Relaxed surfaces of Sc2AgAl (P4/mmm)

Miller indices refer to the conventional cell with roughly a = 3.3 Å, c = 7.1 Å. A slab's termination, or an adsorbate's site, needn't be the most stable one. Unless it was free, the lattice is the bulk crystal's, which may come from another functional.

A (001) slab (2 Ag, 2 Al and 4 Sc atoms), relaxed in r2SCAN with the first 4 atoms held:
8
Lattice="3.3241 0 0 0 3.3241 0 0 0 27.3993" pbc="T T F"
Al 1.662 1.662 11.018
Sc 0 0 12.813
Ag 1.662 1.662 14.586
Sc 0 0 16.36
Ag 1.662 1.662 7.421
Sc 0 0 9.185
Al 1.662 1.662 18.172
Sc 0 0 19.881

A (110) slab (7 Ag, 7 Al and 14 Sc atoms), relaxed in r2SCAN:
28
Lattice="4.701 0 0 0 7.1363 0 0 0 29.0031" pbc="T T F"
Sc 2.351 1.804 7.433
Sc 2.351 5.332 7.433
Al 0 3.568 7.463
Ag 0 0 7.651
Ag 2.351 0 9.731
Sc 0 1.765 9.818
Al 2.351 3.568 9.789
Sc 0 5.371 9.818
Sc 2.351 1.78 12.149
Sc 2.351 5.356 12.149
Ag 0 0 12.16
Al 0 3.568 12.151
Ag 2.351 0 14.502
Sc 0 1.779 14.502
Al 2.351 3.568 14.502
Sc 0 5.357 14.502
Ag 0 0 16.843
Sc 2.351 1.78 16.854
Al 0 3.568 16.852
Sc 2.351 5.356 16.854
Sc 0 1.765 19.186
Al 2.351 3.568 19.214
Sc 0 5.371 19.186
Ag 2.351 0 19.272
Ag 0 0 21.352
Al 0 3.568 21.54
Sc 2.351 1.804 21.571
Sc 2.351 5.332 21.571

A (102) slab (7 Ag, 7 Al and 14 Sc atoms), relaxed in r2SCAN:
28
Lattice="3.3241 0 0 0 9.7533 0 0 0 29.508" pbc="T T F"
Sc 0 8.922 7.259
Ag 1.662 6.462 7.549
Al 1.662 1.498 7.588
Sc 0 3.965 7.592
Al 1.662 9.248 9.682
Sc 0 6.788 9.816
Sc 0 1.898 10.048
Ag 1.662 4.448 9.977
Al 1.662 6.729 12.239
Sc 0 9.19 12.235
Sc 0 4.302 12.345
Ag 1.662 1.866 12.505
Sc 0 6.892 14.657
Al 1.662 4.433 14.754
Ag 1.662 9.31 14.754
Sc 0 1.975 14.851
Ag 1.662 7.001 17.003
Sc 0 4.565 17.163
Al 1.662 2.138 17.269
Sc 0 9.43 17.273
Ag 1.662 4.419 19.531
Sc 0 6.969 19.46
Sc 0 2.079 19.692
Al 1.662 9.372 19.826
Sc 0 4.902 21.916
Al 1.662 7.369 21.92
Ag 1.662 2.405 21.959
Sc 0 9.699 22.249

A (100) slab (5 Ag, 5 Al and 10 Sc atoms), relaxed in r2SCAN with the first 8 atoms held:
20
Lattice="3.3241 0 0 0 7.1363 0 0 0 29.8586" pbc="T T F"
Ag 1.662 0 12.436
Al 1.662 3.568 12.436
Sc 0 1.773 14.098
Sc 0 5.363 14.098
Ag 1.662 0 15.76
Al 1.662 3.568 15.76
Sc 0 1.773 17.422
Sc 0 5.363 17.422
Sc 0 1.833 7.527
Sc 0 5.303 7.527
Ag 1.662 0 8.948
Al 1.662 3.568 9.164
Sc 0 1.748 10.783
Sc 0 5.389 10.783
Ag 1.662 0 18.956
Al 1.662 3.568 19.187
Sc 0 1.685 20.783
Sc 0 5.452 20.783
Al 1.662 3.568 22.153
Ag 1.662 0 22.468

A (001) slab (8 Ag, 8 Al and 16 Sc atoms), relaxed in r2SCAN:
32
Lattice="3.3241 0 0 0 13.2965 0 0 0 29.1726" pbc="T T F"
Ag 1.662 8.533 7.402
Ag 1.662 11.411 7.402
Sc 0 6.75 9.06
Sc 0 13.194 9.06
Sc 0 9.972 9.34
Sc 0 3.324 9.462
Al 1.662 1.431 10.957
Al 1.662 5.217 10.957
Al 1.662 8.135 11.011
Al 1.662 11.81 11.011
Sc 0 3.324 12.652
Sc 0 9.972 12.734
Sc 0 0.001 12.933
Sc 0 6.647 12.933
Ag 1.662 1.823 14.533
Ag 1.662 4.826 14.533
Ag 1.662 8.471 14.64
Ag 1.662 11.474 14.64
Sc 0 -0.001 16.24
Sc 0 6.649 16.24
Sc 0 3.324 16.438
Sc 0 9.972 16.52
Al 1.662 1.487 18.161
Al 1.662 5.162 18.161
Al 1.662 8.079 18.215
Al 1.662 11.866 18.215
Sc 0 9.972 19.71
Sc 0 3.324 19.832
Sc 0 0.102 20.113
Sc 0 6.546 20.113
Ag 1.662 1.885 21.771
Ag 1.662 4.763 21.771
